Relaxed structures: Pm-3m LaSn3(110) on F-43m AlAs(110)

2 cells of LaSn3(110) on 3 of AlAs(110), with [1-10] along [1-1-2]; the film is strained by +2.6% and +2.6% in the plane and −1.6% along its normal. The learned potential PET-MAD placed the film on the substrate, for up to three pairs of terminations. DFT then relaxed up to 6 Å on each side of the interface, with the rest of the substrate held and the rest of the film rigid, and the same atoms of each slab alone.

The strained slab of Pm-3m LaSn3(110) alone (8 La and 24 Sn atoms), relaxed in r2SCAN+rVV10:
32
Lattice="4.0073 5.6672 0 -8.0146 5.6672 0 0 0 25.92" pbc="T T F"
Sn -1.44 1.985 6.649
Sn -5.448 4.818 6.649
Sn -0.353 7.916 7.699
Sn -4.36 10.749 7.7
La -2.051 4.953 8.053
La -6.057 7.787 8.053
Sn -1.045 1.989 9.586
Sn -5.053 4.823 9.585
Sn 0.921 4.868 9.761
Sn -3.087 7.701 9.761
Sn -2.034 5.012 11.293
Sn -6.042 7.846 11.293
La 0.02 7.824 11.312
La -3.987 10.657 11.312
Sn -1.05 2.104 12.978
Sn -5.057 4.938 12.978
Sn 0.954 4.938 12.978
Sn -3.054 7.771 12.978
La -2.036 4.965 14.558
La -6.043 7.798 14.558
Sn -0.052 7.788 14.602
Sn -4.059 10.622 14.602
Sn -1.063 2.088 16.151
Sn -5.07 4.922 16.151
Sn 0.842 4.772 16.343
Sn -3.166 7.606 16.343
La -0.014 7.82 17.792
La -4.022 10.654 17.792
Sn -2.043 5.015 18.245
Sn -6.05 7.848 18.245
Sn 0.906 4.902 19.295
Sn -3.101 7.736 19.295

The interface (27 Al, 27 As, 8 La and 24 Sn atoms), relaxed in r2SCAN+rVV10:
86
Lattice="4.0073 5.6672 0 -8.0146 5.6672 0 0 0 43.2" pbc="T T F"
As -2.008 4.08 6.71
As 2 4.08 6.71
As -2.008 9.747 6.71
Al -4.011 5.238 7.389
Al -0.003 5.238 7.389
Al -4.011 10.905 7.389
Al -2.003 2.849 8.832
Al 2.004 2.848 8.832
Al -2.003 8.516 8.832
As -0.001 1.425 8.945
As -4.008 7.093 8.945
As -0.001 7.093 8.945
As -2.003 4.222 10.908
As 2.005 4.222 10.908
Al -4.006 5.652 10.948
Al 0.001 5.652 10.948
As -2.003 9.889 10.908
Al -4.006 11.32 10.948
As 0 1.417 12.931
Al -2.004 2.834 12.931
Al 2.004 2.834 12.931
As -4.007 7.084 12.931
As 0 7.084 12.931
Al -2.004 8.501 12.931
Al 0 0 14.934
As -6.011 4.25 14.934
As -2.004 4.25 14.934
As 2.004 4.25 14.934
Al -4.007 5.667 14.934
Al 0 5.667 14.934
As 0 1.417 16.938
Al -2.004 2.834 16.938
Al 2.004 2.834 16.938
As -4.007 7.084 16.938
As 0 7.084 16.938
Al -2.004 8.501 16.938
As 2.022 4.236 18.946
As -1.998 4.312 18.883
Al -8.011 5.67 18.933
Al 0.035 5.663 18.912
Al -4.048 5.673 18.992
As -2.033 9.89 18.957
Al -1.956 2.902 20.85
As 0.031 7.207 20.807
As 0.017 1.45 20.919
Al 2.016 2.865 20.986
Al -2.078 8.442 20.952
As -4.078 6.997 21.104
As -1.905 4.33 22.806
Al 0.144 5.906 22.816
Al -3.934 11.207 22.781
As 1.954 4.28 22.986
Al -4.117 5.406 23.107
As -2.082 9.582 23.081
Sn 0.818 7.554 25.126
La -4.438 8.64 25.127
Sn -7.111 6.316 25.267
La -1.208 4.848 25.5
Sn -4.368 5.38 26.205
Sn -1.728 7.973 26.788
Sn 2.054 5.375 26.921
Sn 0.447 2.709 27.223
La -2.843 2.507 28.545
La -6.859 5.207 28.506
Sn -4.738 7.986 28.477
Sn -1.004 5.486 28.653
Sn 0.197 2.5 30.217
Sn -3.81 5.333 30.217
Sn 2.201 5.333 30.217
Sn -1.806 8.167 30.217
Sn -2.808 2.5 31.88
Sn -6.816 5.333 31.88
La -0.805 5.333 31.88
La -4.812 8.167 31.88
Sn 0.164 2.455 33.486
Sn -3.843 5.288 33.486
Sn 2.241 5.388 33.482
Sn -1.767 8.222 33.482
La -2.81 2.505 35.166
La -6.818 5.339 35.166
Sn -0.809 5.338 35.281
Sn -4.816 8.172 35.281
Sn 0.36 2.737 36.615
Sn 2.032 5.111 36.611
Sn -3.648 5.571 36.615
Sn -1.975 7.945 36.611

The strained slab of Pm-3m LaSn3(110) alone (8 La and 24 Sn atoms), relaxed in r2SCAN+rVV10:
32
Lattice="4.0073 5.6672 0 -8.0146 5.6672 0 0 0 25.6" pbc="T T F"
Sn -2.839 2.538 7.116
Sn -6.847 5.371 7.116
La -0.825 5.364 7.426
La -4.832 8.198 7.426
Sn 0.077 2.387 8.695
Sn -3.931 5.22 8.695
Sn 2.282 5.505 8.697
Sn -1.726 8.339 8.697
La -2.824 2.531 10.539
La -6.832 5.364 10.539
Sn -0.829 5.37 10.549
Sn -4.836 8.204 10.549
Sn 0.179 2.533 12.11
Sn -3.829 5.366 12.11
Sn 2.182 5.366 12.11
Sn -1.825 8.2 12.11
Sn -2.827 2.533 13.773
Sn -6.834 5.366 13.773
La -0.823 5.366 13.773
La -4.83 8.2 13.773
Sn 0.146 2.488 15.378
Sn -3.861 5.321 15.378
Sn 2.222 5.421 15.374
Sn -1.785 8.255 15.374
La -2.829 2.538 17.058
La -6.836 5.372 17.058
Sn -0.827 5.371 17.173
Sn -4.835 8.205 17.173
Sn 0.341 2.77 18.507
Sn 2.014 5.144 18.503
Sn -3.666 5.604 18.507
Sn -1.994 7.978 18.503

The interface (27 Al, 27 As, 8 La and 24 Sn atoms), relaxed in r2SCAN+rVV10:
86
Lattice="4.0073 5.6672 0 -8.0146 5.6672 0 0 0 43.2" pbc="T T F"
As -2.008 4.08 6.647
As 2 4.08 6.647
As -2.008 9.747 6.647
Al -4.011 5.238 7.326
Al -0.003 5.238 7.326
Al -4.011 10.905 7.326
Al -2.003 2.849 8.769
Al 2.004 2.848 8.769
Al -2.003 8.516 8.769
As -0.001 1.425 8.882
As -4.008 7.093 8.882
As -0.001 7.093 8.882
As -2.003 4.222 10.846
As 2.005 4.222 10.846
As -2.003 9.889 10.846
Al -4.006 5.652 10.885
Al 0.001 5.652 10.885
Al -4.006 11.32 10.885
As 0 1.417 12.868
Al -2.004 2.834 12.868
Al 2.004 2.834 12.868
As -4.007 7.084 12.868
As 0 7.084 12.868
Al -2.004 8.501 12.868
Al 0 0 14.872
As -6.011 4.25 14.872
As -2.004 4.25 14.872
As 2.004 4.25 14.872
Al -4.007 5.667 14.872
Al 0 5.667 14.872
As 0 1.417 16.875
Al -2.004 2.834 16.875
Al 2.004 2.834 16.875
As -4.007 7.084 16.875
As 0 7.084 16.875
Al -2.004 8.501 16.875
As 2.004 4.222 18.919
As -1.995 4.289 18.852
Al -4.033 5.65 18.858
Al 0.034 5.668 18.864
Al 3.984 5.676 18.898
As -2.03 9.912 18.858
Al -1.97 2.883 20.841
As -4.066 7.065 20.849
As 0.048 7.137 20.826
Al -2.04 8.401 20.783
As -0.03 1.426 20.912
Al 1.969 2.851 20.984
As -2.095 9.9 22.66
As -1.944 4.41 22.774
Al -4.078 5.606 22.798
Al 0.154 5.679 22.768
Al 3.902 5.641 22.908
As 1.994 4.085 23.107
Sn -1.308 3.435 25.172
Sn 0.924 6.811 25.192
Sn -2.631 9.303 25.201
Sn -4.916 6.351 25.267
Sn 0.104 0.771 25.604
La 1.988 3.649 26.392
Sn -3.993 3.691 26.623
La -1.945 6.429 26.795
Sn 1.124 6.406 28.336
Sn -4.922 6.661 28.4
Sn -0.739 3.796 28.539
Sn -3.081 9.226 28.502
La 0.083 0.84 30.001
La -3.925 3.673 30.001
Sn 2.086 3.673 30.001
Sn -1.921 6.507 30.001
Sn -0.919 3.673 31.664
Sn -4.927 6.507 31.664
Sn 1.084 6.507 31.664
Sn -2.923 9.341 31.664
Sn 0.078 0.836 33.208
Sn -3.93 3.67 33.208
La 2.083 3.672 33.2
La -1.924 6.506 33.2
Sn -0.812 3.827 35.132
Sn 0.971 6.345 35.143
Sn -4.819 6.66 35.132
Sn -3.037 9.179 35.143
La 0.08 0.841 36.326
La -3.927 3.675 36.326
Sn 2.081 3.68 36.684
Sn -1.926 6.513 36.684

The strained slab of Pm-3m LaSn3(110) alone (8 La and 24 Sn atoms), relaxed in r2SCAN+rVV10:
32
Lattice="4.0073 5.6672 0 -8.0146 5.6672 0 0 0 25.6" pbc="T T F"
Sn -1.102 3.446 7.054
Sn -5.109 6.28 7.053
Sn 1.216 6.724 7.052
Sn -2.792 9.557 7.051
Sn 0.058 0.834 8.396
Sn -3.951 3.668 8.396
La 2.063 3.667 8.532
La -1.945 6.501 8.532
Sn -0.918 3.697 10.21
Sn -4.926 6.53 10.209
Sn 1.04 6.47 10.208
Sn -2.966 9.304 10.207
La 0.061 0.831 11.823
La -3.946 3.664 11.823
Sn 2.065 3.664 11.823
Sn -1.943 6.498 11.823
Sn -0.941 3.664 13.486
Sn -4.948 6.498 13.486
Sn 1.063 6.498 13.486
Sn -2.945 9.331 13.486
Sn 0.056 0.827 15.03
Sn -3.951 3.66 15.03
La 2.061 3.663 15.022
La -1.946 6.496 15.022
Sn -0.834 3.817 16.954
Sn 0.949 6.336 16.965
Sn -4.841 6.651 16.954
Sn -3.058 9.169 16.965
La 0.058 0.832 18.148
La -3.949 3.665 18.148
Sn 2.059 3.67 18.506
Sn -1.948 6.504 18.506
